Relaxed surfaces of Nb4CrSi3 (I4/mcm)

Miller indices refer to the conventional cell with roughly a = 9.9 Å, c = 4.9 Å. A slab's termination, or an adsorbate's site, needn't be the most stable one. Unless it was free, the lattice is the bulk crystal's, which may come from another functional.

A (110) slab (4 Cr, 16 Nb and 12 Si atoms), relaxed in PBEsol with the first 11 atoms held:
32
Lattice="4.8858 0 0 2.4429 6.9592 0 0 0 27.3195" pbc="T T F"
Nb 2.443 2.101 11.836
Nb 2.443 4.858 11.836
Si 4.886 3.48 12.212
Nb 4.886 0.966 12.97
Nb 4.886 5.993 12.97
Si 2.443 1.342 14.349
Cr 1.221 3.48 14.349
Cr 3.664 3.48 14.349
Si 2.443 5.617 14.349
Nb 4.886 0.966 15.728
Nb 4.886 5.993 15.728
Si 4.886 1.325 7.444
Si 4.886 5.634 7.444
Cr 3.849 3.48 7.701
Cr 5.923 3.48 7.701
Nb 2.443 1.028 8.607
Nb 2.443 5.931 8.607
Si 2.443 3.48 9.613
Nb 4.886 2.119 9.974
Nb 4.886 4.841 9.974
Si 1.221 0 10.801
Si 3.664 0 10.801
Si 4.886 3.48 16.498
Nb 2.443 2.117 16.906
Nb 2.443 4.842 16.906
Si 1.221 0 17.783
Si 3.664 0 17.783
Nb 4.886 2.055 18.784
Nb 4.886 4.905 18.784
Si 2.443 3.48 19.307
Nb 2.443 0.823 19.842
Nb 2.443 6.136 19.842

A (101) slab (6 Cr, 24 Nb and 18 Si atoms), relaxed in PBEsol:
48
Lattice="7.3755 0 0 0.8091 7.331 0 0 0 27.1952" pbc="T T F"
Nb 1.38 4.317 7.678
Si 5.602 0.56 7.843
Si 2.009 1.834 7.871
Nb 4.365 2.987 8.101
Cr 6.114 5.47 8.344
Si 3.614 5.429 8.434
Nb 1.37 6.954 8.358
Nb 6.988 2.595 8.885
Nb 3.545 0.369 9.441
Si 7.715 4.888 10.007
Nb 2.513 3.34 10.127
Cr 5.288 4.806 10.217
Si 1.208 1.131 10.289
Nb 6.162 0.048 10.498
Si 4.873 2.396 10.743
Nb 2.531 6 11.001
Nb 7.239 2.808 11.786
Si 4.889 6.402 12.073
Nb 2.8 1.411 12.348
Si 0.413 0.359 12.496
Cr 4.472 4.006 12.59
Nb 7.269 5.442 12.652
Si 2.053 3.892 12.884
Nb 5.384 1.135 13.264
Nb 2.8 6.196 13.931
Si 6.132 3.439 14.312
Nb 0.916 1.889 14.543
Cr 3.713 3.325 14.606
Si 7.772 6.972 14.699
Nb 5.385 5.92 14.848
Si 3.296 0.929 15.123
Nb 0.945 4.523 15.409
Nb 5.654 1.331 16.194
Si 3.312 4.935 16.452
Nb 2.022 7.283 16.697
Si 6.976 6.2 16.906
Cr 2.897 2.525 16.978
Nb 5.672 3.991 17.068
Si 0.469 2.443 17.188
Nb 4.64 6.962 17.754
Nb 1.197 4.736 18.31
Nb 6.815 0.377 18.837
Si 4.57 1.902 18.762
Cr 2.071 1.861 18.851
Nb 3.82 4.344 19.095
Si 6.176 5.497 19.324
Si 2.582 6.771 19.352
Nb 6.804 3.014 19.517

A (211) slab (8 Cr, 32 Nb and 24 Si atoms), relaxed in PBEsol:
64
Lattice="7.3755 0 0 -2.4274 9.8106 0 0 0 27.4857" pbc="T T F"
Nb 5.147 3.683 7.714
Nb 0.011 8.445 7.741
Si -0.491 5.691 7.781
Nb 4.413 6.738 7.905
Si 2.015 1.206 8.277
Cr 4.401 0.878 8.367
Si 2.446 8.364 8.661
Nb 0.877 3.617 8.831
Nb 4.855 9.485 8.797
Si 3.189 4.764 9.058
Si 6.176 2.151 9.425
Cr 3.708 2.383 9.649
Si -1.229 7.313 9.618
Nb 1.153 6.326 9.836
Nb 5.626 4.798 10.062
Nb 0.334 9.33 10.269
Nb 3.757 6.994 10.632
Nb 0.934 1.73 10.851
Nb 5.392 0.184 10.964
Si -2.034 8.976 11.274
Cr 2.843 4.138 11.393
Si 0.433 4.403 11.546
Si 3.281 1.779 12.007
Nb 5.644 2.899 12.078
Nb -0.699 6.9 12.133
Si 1.66 8.007 12.227
Si 4.509 5.417 12.64
Si 6.982 0.813 12.916
Cr 2.08 5.651 12.877
Nb -0.435 9.604 13.246
Nb 4.024 8.09 13.359
Nb 1.165 2.818 13.546
Nb 4.592 0.432 13.94
Nb -0.695 4.97 14.127
Nb 3.764 3.456 14.24
Si 6.151 2.437 14.569
Cr 1.25 7.409 14.608
Si -1.179 7.643 14.846
Si 1.669 5.053 15.259
Nb 0.113 0.351 15.407
Nb 4.028 6.16 15.352
Si 2.477 1.471 15.479
Si 2.897 8.657 15.94
Cr 0.487 8.922 16.092
Si 5.363 4.084 16.211
Nb 0.365 3.065 16.522
Nb 4.823 1.519 16.634
Nb -0.428 6.066 16.854
Nb 2.996 3.73 17.216
Nb 5.079 8.262 17.423
Nb 2.177 6.734 17.649
Cr 2.049 0.867 17.836
Si 4.559 5.747 17.867
Si 6.957 1.099 18.061
Si 0.14 8.296 18.428
Nb 5.85 3.575 18.688
Nb 2.453 9.443 18.655
Si 0.884 4.696 18.824
Cr 1.356 2.372 19.118
Si 3.742 2.044 19.208
Nb -1.083 6.322 19.581
Nb 3.318 4.615 19.745
Si 3.821 7.369 19.705
Nb -1.818 9.378 19.772

A (100) slab (6 Cr, 24 Nb and 18 Si atoms), relaxed in PBEsol:
48
Lattice="4.8858 0 0 0 9.8418 0 0 0 28.959" pbc="T T F"
Nb 0 0.896 7.516
Nb 2.443 8.946 7.516
Si 0 3.44 8.088
Si 2.443 6.401 8.088
Nb 2.443 2.287 8.698
Nb 0 7.555 8.698
Si 1.221 0 9.522
Si 3.664 0 9.522
Cr 1.221 4.921 9.627
Cr 3.664 4.921 9.627
Nb 0 2.143 10.38
Nb 2.443 7.698 10.38
Si 2.443 3.379 11.068
Si 0 6.463 11.068
Nb 2.443 0.802 11.692
Nb 0 9.04 11.692
Nb 0 4.132 12.3
Nb 2.443 5.71 12.3
Si 0 1.504 12.978
Si 2.443 8.338 12.978
Nb 2.443 2.752 13.667
Nb 0 7.09 13.667
Cr 1.221 0 14.48
Cr 3.664 0 14.48
Si 1.221 4.921 14.48
Si 3.664 4.921 14.48
Nb 0 2.752 15.292
Nb 2.443 7.09 15.292
Si 2.443 1.504 15.981
Si 0 8.338 15.981
Nb 2.443 4.132 16.659
Nb 0 5.71 16.659
Nb 0 0.802 17.267
Nb 2.443 9.04 17.267
Si 0 3.379 17.891
Si 2.443 6.463 17.891
Nb 2.443 2.143 18.579
Nb 0 7.698 18.579
Cr 1.221 4.921 19.332
Cr 3.664 4.921 19.332
Si 1.221 0 19.437
Si 3.664 0 19.437
Nb 0 2.287 20.261
Nb 2.443 7.555 20.261
Si 2.443 3.44 20.871
Si 0 6.401 20.871
Nb 2.443 0.896 21.443
Nb 0 8.946 21.443

A (321) slab (10 Cr, 40 Nb and 30 Si atoms), relaxed in PBEsol:
80
Lattice="7.3755 0 0 3.3298 13.4632 0 0 0 25.5884" pbc="T T F"
Si 6.227 6.392 7.317
Si 3.261 4.041 7.525
Si 2.074 0.225 7.594
Nb 7.782 8.488 7.688
Nb 5.852 11.018 7.686
Nb 1.105 2.734 7.786
Cr 7.735 13.265 8.007
Nb 8.57 5.62 8.124
Si 6.104 1.505 8.25
Nb 2.956 9.344 8.156
Si 5.356 8.498 8.321
Nb 5.679 4.153 8.457
Nb 3.776 6.438 8.539
Si 8.328 11.042 8.487
Nb 3.251 12.413 8.462
Cr 3.673 1.797 8.672
Si 9.059 7.794 9.813
Si 4.531 10.48 9.776
Cr 2.837 3.804 9.912
Nb 6.12 12.554 9.94
Nb 0.883 1.37 9.972
Nb 6.654 6.748 9.96
Si 7.786 4.143 10.062
Nb 6.908 9.579 10.363
Nb 8.744 13.378 10.386
Nb 5.625 2.794 10.822
Si 4.514 5.357 10.782
Nb 4.086 8.14 10.827
Nb 9.533 10.372 10.874
Cr 2.07 5.694 10.999
Si 3.733 12.455 10.996
Si 3.264 1.686 11.077
Si 7.438 11.757 12.134
Si 6.971 0.994 12.202
Cr 8.615 7.746 12.219
Nb 1.169 3.087 12.344
Nb 6.664 5.33 12.368
Si 6.205 8.112 12.434
Nb 5.061 10.666 12.354
Nb 1.981 0.082 12.78
Nb 3.776 3.864 12.808
Nb 4.588 0.859 13.244
Nb 4.026 6.744 13.234
Si 2.882 9.298 13.154
Nb 9.798 12.079 13.22
Si 6.162 2.952 13.387
Cr 7.848 9.664 13.37
Si 1.649 5.653 13.455
Si 2.493 2.26 14.511
Si 5.354 4.955 14.592
Cr 7.017 11.715 14.589
Nb 6.93 7.038 14.714
Nb 7.507 1.152 14.766
Nb 5.001 9.269 14.762
Si 4.573 12.052 14.807
Nb 7.719 4.032 15.203
Nb 2.179 7.831 15.226
Si 8.676 13.267 15.526
Nb 4.874 2.576 15.617
Nb 2.967 4.855 15.649
Nb 9.809 10.662 15.628
Cr 2.921 0.143 15.676
Si 4.556 6.93 15.812
Si 7.404 9.616 15.775
Cr 2.084 2.15 16.916
Nb 5.311 10.971 17.049
Nb 5.836 4.996 17.126
Si 8.135 6.367 17.101
Nb 3.408 13.256 17.132
Si 7.028 2.441 17.339
Si 3.731 8.912 17.267
Nb 6.131 8.066 17.432
Nb 7.892 11.79 17.465
Cr 1.352 4.144 17.581
Nb 4.652 1.213 17.802
Nb 3.235 6.392 17.902
Nb 8.681 8.921 17.9
Si 3.683 3.722 17.995
Si 5.826 13.368 18.063
Si 2.86 11.017 18.271

A (001) slab (10 Cr, 40 Nb and 30 Si atoms), relaxed in PBEsol with the first 32 atoms held:
80
Lattice="9.8418 0 0 0 9.8418 0 0 0 25.7731" pbc="T T F"
Nb 7.673 0.802 11.054
Si 3.409 1.511 11.054
Nb 0.802 2.169 11.054
Nb 5.723 2.752 11.054
Si 8.33 3.409 11.054
Nb 2.752 4.119 11.054
Nb 7.09 5.723 11.054
Si 1.511 6.432 11.054
Nb 4.119 7.09 11.054
Nb 9.04 7.673 11.054
Si 6.432 8.33 11.054
Nb 2.169 9.04 11.054
Si 0 0 12.276
Cr 4.921 0 12.276
Cr 0 4.921 12.276
Si 4.921 4.921 12.276
Nb 2.169 0.802 13.497
Si 6.432 1.511 13.497
Nb 9.04 2.169 13.497
Nb 4.119 2.752 13.497
Si 1.511 3.409 13.497
Nb 7.09 4.119 13.497
Nb 2.752 5.723 13.497
Si 8.33 6.432 13.497
Nb 5.723 7.09 13.497
Nb 0.802 7.673 13.497
Si 3.409 8.33 13.497
Nb 7.673 9.04 13.497
Si 0 0 14.719
Cr 4.921 0 14.719
Cr 0 4.921 14.719
Si 4.921 4.921 14.719
Si 0 0 7.378
Si 4.921 4.921 7.378
Cr 4.921 0 7.785
Cr 0 4.921 7.785
Nb 2.223 0.695 8.609
Si 6.568 1.647 8.62
Nb 9.147 2.223 8.609
Nb 4.226 2.698 8.609
Si 1.647 3.274 8.62
Nb 7.144 4.226 8.609
Nb 2.698 5.616 8.609
Si 8.195 6.568 8.62
Nb 5.616 7.144 8.609
Nb 0.695 7.619 8.609
Si 3.274 8.195 8.62
Nb 7.619 9.147 8.609
Si 0 0 9.798
Cr 4.921 0 9.787
Cr 0 4.921 9.787
Si 4.921 4.921 9.798
Nb 7.701 0.803 15.931
Si 3.44 1.481 15.936
Nb 0.803 2.141 15.931
Nb 5.724 2.78 15.931
Si 8.361 3.44 15.936
Nb 2.78 4.118 15.931
Nb 7.062 5.724 15.931
Si 1.481 6.402 15.936
Nb 4.118 7.062 15.931
Nb 9.039 7.701 15.931
Si 6.402 8.361 15.936
Nb 2.141 9.039 15.931
Si 0 0 17.26
Cr 4.921 0 17.331
Cr 0 4.921 17.331
Si 4.921 4.921 17.26
Nb 2.212 0.771 18.233
Nb 9.071 2.212 18.233
Nb 4.15 2.709 18.233
Nb 7.133 4.15 18.233
Nb 2.709 5.692 18.233
Nb 5.692 7.133 18.233
Nb 0.771 7.63 18.233
Nb 7.63 9.071 18.233
Si 6.473 1.552 18.397
Si 1.552 3.369 18.397
Si 8.29 6.473 18.397
Si 3.369 8.29 18.397

A (411) slab (10 Cr, 40 Nb and 30 Si atoms), relaxed in PBEsol:
80
Lattice="10.1065 0 0 1.249 10.9166 0 0 0 24.6452" pbc="T T F"
Si 7.418 6.225 7.386
Nb 2.954 7.847 7.527
Si 10.599 8.712 7.568
Cr 6.758 1.012 7.84
Si 9.145 1.585 7.925
Nb 4.944 5.074 7.978
Nb 5.484 10.367 8.039
Si 2.81 1.758 8.133
Nb 0.789 3.568 8.096
Nb 7.549 3.743 8.128
Si 5.57 7.661 8.172
Nb 7.97 8.717 8.246
Nb 2.344 10.597 8.175
Si 2.331 5.577 8.523
Nb 9.779 6.271 8.566
Cr 5.252 2.081 8.703
Nb 9.88 10.4 9.522
Si 3.912 8.981 9.567
Cr 3.28 3.601 9.659
Si 5.956 0.089 9.853
Nb 1.576 7.835 9.923
Nb 7.191 6.231 10.027
Nb 0.673 1.906 10.066
Si 5.666 4.043 10.16
Si 9.24 4.287 10.167
Nb 4.175 6.442 10.244
Nb 7.67 2.118 10.29
Nb 3.232 0.474 10.425
Si 8.954 8.103 10.625
Cr 1.515 4.81 10.701
Nb 6.231 8.775 10.736
Si 2.137 10.257 10.697
Nb 5.103 2.039 11.718
Si 9.219 0.652 11.782
Si 2.391 2.836 11.837
Cr 9.824 6.085 11.786
Nb 7.241 4.497 12.241
Si 2.089 6.652 12.223
Nb 3.69 8.782 12.193
Nb 8.152 10.371 12.167
Si 5.724 6.857 12.422
Nb 10.678 9.011 12.404
Nb 9.767 3.137 12.478
Nb 4.123 4.726 12.453
Si 5.422 10.673 12.808
Nb 1.46 0.553 12.927
Si 7.451 1.94 12.863
Cr 8.095 7.423 12.859
Si 5.675 3.251 13.949
Nb 1.582 4.734 13.909
Cr 6.298 8.699 13.944
Si 8.965 5.405 14.02
Nb 3.331 2.118 14.22
Nb 9 0.474 14.355
Nb 3.638 7.066 14.401
Si 8.679 9.221 14.478
Si 2.146 9.466 14.485
Nb 5.89 0.686 14.579
Nb 10.728 7.277 14.618
Nb 6.237 5.673 14.722
Si 0.607 2.503 14.792
Cr 4.532 9.907 14.986
Nb 8.039 3.109 15.123
Si 3.9 4.528 15.078
Cr 1.311 0.511 15.942
Nb 8.14 7.237 16.079
Si 5.481 7.931 16.122
Nb 9.949 4.792 16.399
Si 3.753 0.834 16.512
Nb 5.468 2.912 16.47
Si 2.243 5.847 16.473
Nb 10.37 9.766 16.517
Nb 7.023 9.941 16.549
Nb 2.328 3.142 16.606
Si 7.525 1.007 16.721
Nb 2.869 8.434 16.667
Cr 9.912 1.58 16.805
Si 7.32 4.796 17.077
Nb 4.859 5.662 17.118
Si 10.501 7.284 17.259

A (111) slab (12 Cr, 48 Nb and 36 Si atoms), relaxed in PBEsol:
96
Lattice="10.9878 0 0 -2.1725 10.7709 0 0 0 26.7762" pbc="T T F"
Si 7.82 0.734 7.595
Si 4.935 4.933 8.145
Nb 7.522 5.669 8.138
Nb 9.195 7.694 8.124
Si -1.617 10.373 8.153
Si 4.082 1.137 8.269
Nb 10.042 1.942 8.282
Nb 2.331 5.818 8.353
Nb 6.214 2.598 8.535
Si 1.224 3.465 8.626
Cr -0.688 5.039 8.63
Cr 3.775 10.367 8.579
Nb 0.843 9.576 8.653
Nb 6.946 9.623 8.803
Nb 5.182 7.44 8.897
Si 0.302 7.123 9.442
Si 8.445 3.696 9.476
Nb 1.923 1.137 9.831
Nb 3.677 3.281 9.803
Nb 7.919 1.213 10.233
Si 7.486 7.395 10.201
Nb 2.641 8.102 10.161
Si 10.452 0.437 10.321
Si 3.892 5.805 10.347
Cr 5.05 0.381 10.351
Cr 9.388 5.811 10.389
Nb 6.357 5.055 10.563
Nb -1.433 8.967 10.553
Si 4.745 9.595 10.643
Nb -0.411 3.005 10.842
Nb 1.38 5.179 10.822
Si 5.719 2.529 11.362
Si 0.909 10.045 11.367
Nb 5.268 7.372 11.937
Nb 7.032 9.531 11.922
Si 1.95 2.903 12.084
Nb 8.068 3.613 12.226
Nb 0.287 7.538 12.212
Si 9.358 1.326 12.377
Si 2.778 6.722 12.369
Cr 3.823 1.365 12.476
Cr 8.234 6.746 12.475
Nb 0.865 0.566 12.557
Nb 4.031 4.421 12.567
Si -0.838 5.183 12.641
Nb 6.863 0.66 12.858
Nb 2.951 9.289 12.853
Si 6.349 5.471 13.395
Si 9.109 8.856 13.382
Nb -0.22 2.896 13.919
Nb 1.519 5.038 13.923
Si 5.308 9.144 14.135
Nb 5.777 2.99 14.22
Nb 0.439 9.906 14.209
Cr 2.82 2.192 14.3
Cr 7.224 7.581 14.301
Si 8.272 2.23 14.399
Si 1.692 7.605 14.407
Nb 4.183 6.789 14.565
Nb 7.39 10.714 14.551
Si 4.693 0.653 14.692
Nb -0.798 6.955 14.839
Nb 8.426 4.796 14.854
Si 0.924 1.027 15.414
Si 3.561 4.282 15.41
Nb 7.054 0.552 15.934
Nb 3.091 9.148 15.955
Si -0.275 4.732 16.134
Nb 5.904 5.361 16.223
Nb 9.101 9.272 16.214
Cr 1.593 3.176 16.425
Si 0.578 8.522 16.43
Cr 6.07 8.516 16.387
Nb 9.711 2.343 16.543
Si 7.179 3.119 16.455
Nb 1.829 6.225 16.615
Si 7.972 6.932 16.575
Nb 4.72 2.42 16.945
Nb 2.965 0.275 16.973
Si 4.168 7.204 17.334
Si 7.013 10.631 17.301
Nb -0.711 6.887 17.879
Nb 8.512 4.704 17.973
Si 5.418 0.092 18.15
Nb 3.627 4.751 18.123
Cr 5.159 9.288 18.146
Nb 0.428 0.958 18.241
Cr 0.695 3.96 18.197
Nb 2.14 8.51 18.423
Nb 7.589 1.615 18.494
Si 2.561 2.419 18.507
Si 6.087 3.954 18.623
Nb 7.936 8.658 18.638
Si -0.464 9.394 18.631
Nb 6.263 6.633 18.652
Si 9.811 2.822 19.181

A (112) slab (10 Cr, 40 Nb and 30 Si atoms), relaxed in PBEsol:
80
Lattice="7.3755 0 0 0 13.9184 0 0 0 26.3051" pbc="T T F"
Cr 4.304 3.48 7.787
Si 1.949 3.48 7.98
Nb 1.765 9.068 8.013
Nb 1.765 11.81 8.013
Nb 2.807 0.989 8.213
Nb 2.807 5.97 8.213
Si 0.379 0.039 8.311
Si 0.379 6.92 8.311
Si 4.115 8.245 8.59
Si 4.115 12.633 8.59
Nb 5.385 1.025 9.055
Nb 5.385 5.934 9.055
Si 6.184 3.48 9.311
Nb 6.515 9.013 9.359
Nb 6.515 11.864 9.359
Cr 3.651 10.439 9.566
Cr 3.719 3.48 9.689
Nb 0.926 2.07 9.976
Nb 0.926 4.889 9.976
Si 1.239 10.439 10.225
Nb 1.959 7.915 10.384
Nb 1.959 12.962 10.384
Si 6.978 6.966 10.814
Si 6.978 13.912 10.814
Si 3.28 1.36 10.881
Si 3.28 5.599 10.881
Nb 4.587 7.92 11.313
Nb 4.587 12.957 11.313
Si 5.292 10.439 11.47
Nb 5.654 2.085 11.691
Nb 5.654 4.874 11.691
Cr 2.898 10.439 12.038
Cr 2.832 3.48 12.114
Nb 0.08 9.064 12.329
Nb 0.08 11.813 12.329
Si 0.421 3.48 12.412
Nb 1.165 0.957 12.689
Nb 1.165 6.002 12.689
Si 6.162 6.966 13.153
Si 2.474 8.303 13.153
Si 2.474 12.574 13.153
Si 6.162 13.911 13.153
Nb 3.783 0.957 13.616
Nb 3.783 6.002 13.616
Si 4.527 3.48 13.893
Nb 4.868 9.064 13.977
Nb 4.868 11.813 13.977
Cr 2.116 3.48 14.191
Cr 2.05 10.439 14.267
Nb 6.669 2.085 14.614
Nb 6.669 4.874 14.614
Si 7.032 10.439 14.836
Nb 0.361 7.92 14.993
Nb 0.361 12.957 14.993
Si 1.668 1.36 15.424
Si 1.668 5.599 15.424
Si 5.346 6.966 15.491
Si 5.346 13.912 15.491
Nb 2.989 7.915 15.921
Nb 2.989 12.962 15.921
Si 3.709 10.439 16.08
Nb 4.022 2.07 16.329
Nb 4.022 4.889 16.329
Cr 1.229 3.48 16.617
Cr 1.297 10.439 16.74
Nb 5.809 9.013 16.946
Nb 5.809 11.864 16.946
Si 6.139 3.48 16.994
Nb 6.939 1.025 17.25
Nb 6.939 5.934 17.25
Si 0.833 8.245 17.715
Si 0.833 12.633 17.715
Si 4.569 0.039 17.994
Si 4.569 6.92 17.994
Nb 2.142 0.989 18.092
Nb 2.142 5.97 18.092
Si 2.999 3.48 18.326
Nb 3.183 9.068 18.292
Nb 3.183 11.81 18.292
Cr 0.645 3.48 18.518

A (210) slab (10 Cr, 40 Nb and 30 Si atoms), relaxed in PBEsol:
80
Lattice="4.8858 0 0 0 22.0069 0 0 0 24.9346" pbc="T T F"
Si 0 17.416 7.467
Nb 2.443 9.413 7.565
Nb 2.443 12.305 7.672
Si 0 0.627 7.859
Si 1.256 4.45 7.947
Si 3.63 4.45 7.947
Nb 2.443 2.131 8.017
Nb 0 19.979 8.035
Si 0 8.047 8.059
Nb 2.443 6.795 8.403
Nb 0 10.615 8.355
Si 0 13.308 8.412
Cr 1.15 15.467 8.354
Cr 3.735 15.467 8.354
Nb 2.443 18.109 8.533
Nb 2.443 21.505 8.735
Nb 0 2.749 9.552
Nb 0 5.967 9.669
Si 2.443 10.776 9.682
Nb 2.443 13.448 10.087
Nb 0 17.505 10.103
Cr 1.141 8.759 10.224
Cr 3.745 8.759 10.224
Si 2.443 16.11 10.226
Nb 2.443 4.149 10.349
Si 1.226 19.788 10.255
Si 3.66 19.788 10.255
Nb 0 0.083 10.519
Si 2.443 1.521 10.498
Nb 0 11.701 10.728
Nb 0 14.831 10.817
Si 2.443 6.781 10.933
Si 0 4.254 11.743
Nb 2.443 18.147 11.874
Nb 2.443 21.366 11.96
Nb 2.443 10.913 12.219
Si 0 9.517 12.26
Nb 0 6.851 12.352
Cr 1.142 2.201 12.467
Cr 3.744 2.201 12.467
Si 1.236 13.204 12.467
Si 3.65 13.204 12.467
Nb 0 19.558 12.583
Nb 2.443 15.495 12.716
Si 0 16.891 12.674
Nb 2.443 5.043 12.974
Nb 2.443 8.261 13.06
Si 0 0.147 13.192
Si 2.443 19.627 14.001
Nb 0 11.577 14.118
Nb 0 14.708 14.206
Si 2.443 2.88 14.436
Nb 0 4.318 14.416
Nb 2.443 0.253 14.585
Si 1.226 6.62 14.68
Si 3.66 6.62 14.68
Si 2.443 10.298 14.709
Cr 1.141 17.649 14.711
Cr 3.745 17.649 14.711
Nb 0 8.903 14.832
Nb 2.443 12.96 14.848
Si 2.443 15.632 15.253
Nb 0 20.441 15.266
Nb 0 1.652 15.383
Nb 2.443 4.904 16.199
Nb 2.443 8.299 16.402
Si 0 13.1 16.522
Nb 2.443 19.613 16.532
Cr 1.15 10.942 16.58
Cr 3.735 10.942 16.58
Nb 0 15.793 16.579
Nb 2.443 2.27 16.918
Nb 0 6.43 16.9
Si 0 18.361 16.875
Si 1.256 21.958 16.987
Si 3.63 21.958 16.987
Si 0 3.775 17.076
Nb 2.443 14.103 17.263
Nb 2.443 16.996 17.37
Si 0 8.993 17.468

A (301) slab (8 Cr, 32 Nb and 24 Si atoms), relaxed in PBEsol with the first 25 atoms held:
64
Lattice="9.8418 0 0 4.9209 8.8276 0 0 0 25.4469" pbc="T T F"
Si 13.251 8.7 10.702
Si 11.353 5.614 10.916
Nb 10.644 8.334 11.248
Nb 7.09 2.296 11.475
Si 4.921 3.757 11.49
Cr 9.842 3.757 11.49
Nb 7.09 5.218 11.505
Nb 5.723 8.008 11.733
Si 1.511 1.901 12.064
Si 8.33 7.642 12.278
Nb 4.119 1.534 12.61
Nb 2.752 4.324 12.837
Si 4.921 5.785 12.852
Cr 9.842 5.785 12.852
Nb 12.594 7.247 12.867
Nb 9.04 1.209 13.094
Si 8.33 3.929 13.426
Si 6.432 0.843 13.64
Nb 5.723 3.562 13.972
Nb 2.169 0.447 14.229
Nb 7.09 6.352 14.199
Si 4.921 7.813 14.214
Cr 9.842 7.813 14.214
Nb 10.644 3.237 14.456
Si 11.353 5.957 14.788
Si 9.821 6.497 7.247
Nb 7.71 5.198 7.636
Nb 7.492 8.027 7.601
Nb 3.812 2.162 7.83
Cr 4.961 6.543 7.775
Si 3.313 4.754 7.963
Si 1.315 1.538 8.226
Si 9.934 8.65 8.438
Nb 10.584 4.201 8.522
Nb 12.049 7.073 8.682
Nb 7.224 1.257 8.84
Cr 4.946 8.301 8.84
Nb 5.655 4.009 9.035
Si 6.52 6.656 9.518
Si 8.292 3.654 9.595
Nb 9.116 6.379 9.83
Nb 2.805 0.256 10.111
Si 4.955 1.712 10.069
Nb 2.731 3.191 10.146
Cr 9.787 1.789 10.194
Nb 4.094 5.994 10.413
Si 3.349 2.883 14.92
Nb 4.129 5.571 15.326
Nb 12.593 8.409 15.539
Si 9.867 1.042 15.621
Cr 4.867 1.099 15.57
Nb 7.686 2.57 15.753
Nb 9.105 5.264 15.879
Si 8.302 7.909 16.126
Si 6.459 4.857 16.33
Cr 4.923 3.017 16.644
Nb 5.709 7.564 16.626
Nb 2.296 1.488 16.811
Nb 11.979 4.467 16.808
Nb 10.667 7.457 17.007
Si 9.91 2.979 17.159
Si 6.33 1.135 17.471
Si 13.175 6.765 17.645
Nb 8.789 0.503 17.859

A (310) slab (8 Cr, 32 Nb and 24 Si atoms), relaxed in PBEsol with the first 24 atoms held:
64
Lattice="4.8858 0 0 2.4429 15.5612 0 0 0 26.9486" pbc="T T F"
Si 2.443 6.58 11.178
Nb 2.443 9.261 11.379
Nb 4.886 10.784 11.886
Nb 4.886 1.804 12.024
Cr 1.221 4.668 12.134
Cr 3.664 4.668 12.134
Nb 4.886 7.533 12.243
Nb 2.443 14.114 12.381
Nb 2.443 0.075 12.889
Si 2.443 2.757 13.09
Si 4.886 13.049 13.334
Nb 2.443 11.648 13.614
Si 3.664 9.337 13.69
Si 6.107 9.337 13.69
Nb 2.443 7.026 13.765
Si 4.886 5.624 14.045
Si 4.886 0.356 14.29
Nb 4.886 3.037 14.491
Nb 2.443 4.559 14.998
Nb 4.886 11.14 15.137
Cr 3.664 14.005 15.246
Cr 6.107 14.005 15.246
Nb 2.443 1.309 15.355
Nb 4.886 7.89 15.493
Si 1.187 6.363 7.358
Si 3.699 6.363 7.358
Nb 4.886 8.705 7.61
Nb 4.886 4.035 7.724
Si 2.443 2.474 7.788
Si 4.886 12.737 8.14
Nb 4.886 15.397 8.317
Nb 4.886 1.475 8.79
Nb 2.443 8.104 8.878
Nb 2.443 13.632 9.048
Nb 2.443 4.851 9.14
Cr 3.693 10.845 9.178
Cr 6.079 10.845 9.178
Nb 4.886 6.298 9.778
Si 4.886 8.923 10.067
Si 4.886 3.71 10.246
Nb 2.443 2.307 10.49
Si 3.656 15.541 10.545
Si 6.116 15.541 10.545
Nb 4.886 13.261 10.705
Si 2.443 11.864 10.971
Nb 2.443 9.451 16.021
Si 2.443 6.788 16.323
Si 2.443 12.102 16.26
Nb 4.886 5.412 16.657
Si 1.241 3.12 16.847
Si 3.644 3.12 16.847
Nb 4.886 0.775 16.859
Si 4.886 14.958 17.182
Nb 4.886 12.392 17.44
Si 4.886 9.727 17.566
Nb 2.443 13.995 18.056
Cr 1.34 7.764 18.16
Cr 3.545 7.764 18.16
Nb 2.443 5.034 18.305
Nb 2.443 10.463 18.423
Nb 2.443 1.598 18.617
Nb 4.886 3.301 19.053
Si 4.886 5.961 19.227
Si 4.886 0.765 19.521

A (110) slab (8 Cr, 32 Nb and 24 Si atoms), relaxed in PBEsol:
64
Lattice="4.8858 0 0 0 13.9184 0 0 0 28.6984" pbc="T T F"
Si 0 1.275 7.426
Si 0 5.684 7.426
Cr 1.007 3.48 7.774
Cr 3.878 3.48 7.774
Nb 2.443 1.035 8.67
Nb 2.443 5.924 8.67
Nb 0 7.829 8.815
Nb 0 13.049 8.815
Si 0 10.439 9.381
Si 2.443 3.48 9.679
Nb 2.443 9.032 9.921
Nb 2.443 11.846 9.921
Nb 0 2.098 9.974
Nb 0 4.861 9.974
Si 1.234 0.006 10.856
Si 3.652 0.006 10.856
Si 1.234 6.953 10.856
Si 3.652 6.953 10.856
Nb 0 9.074 11.787
Nb 0 11.803 11.787
Nb 2.443 2.089 11.873
Nb 2.443 4.87 11.873
Si 2.443 10.439 12.188
Si 0 3.48 12.273
Nb 0 0.938 12.982
Nb 0 6.021 12.982
Nb 2.443 7.932 12.954
Nb 2.443 12.946 12.954
Si 0 8.3 14.323
Cr 1.198 10.439 14.315
Cr 3.687 10.439 14.315
Si 0 12.577 14.323
Si 2.443 1.341 14.375
Cr 1.244 3.48 14.384
Cr 3.641 3.48 14.384
Si 2.443 5.618 14.375
Nb 0 0.972 15.744
Nb 0 5.987 15.744
Nb 2.443 7.897 15.716
Nb 2.443 12.98 15.716
Si 2.443 10.439 16.425
Si 0 3.48 16.51
Nb 0 9.048 16.826
Nb 0 11.83 16.826
Nb 2.443 2.115 16.912
Nb 2.443 4.844 16.912
Si 1.209 6.965 17.842
Si 3.677 6.965 17.842
Si 1.209 13.912 17.842
Si 3.677 13.912 17.842
Nb 2.443 9.057 18.724
Nb 2.443 11.82 18.724
Nb 0 2.073 18.777
Nb 0 4.886 18.777
Si 0 10.439 19.02
Si 2.443 3.48 19.317
Nb 2.443 0.87 19.883
Nb 2.443 6.09 19.883
Nb 0 7.994 20.028
Nb 0 12.884 20.028
Cr 1.436 10.439 20.925
Cr 3.45 10.439 20.925
Si 2.443 8.235 21.273
Si 2.443 12.643 21.273
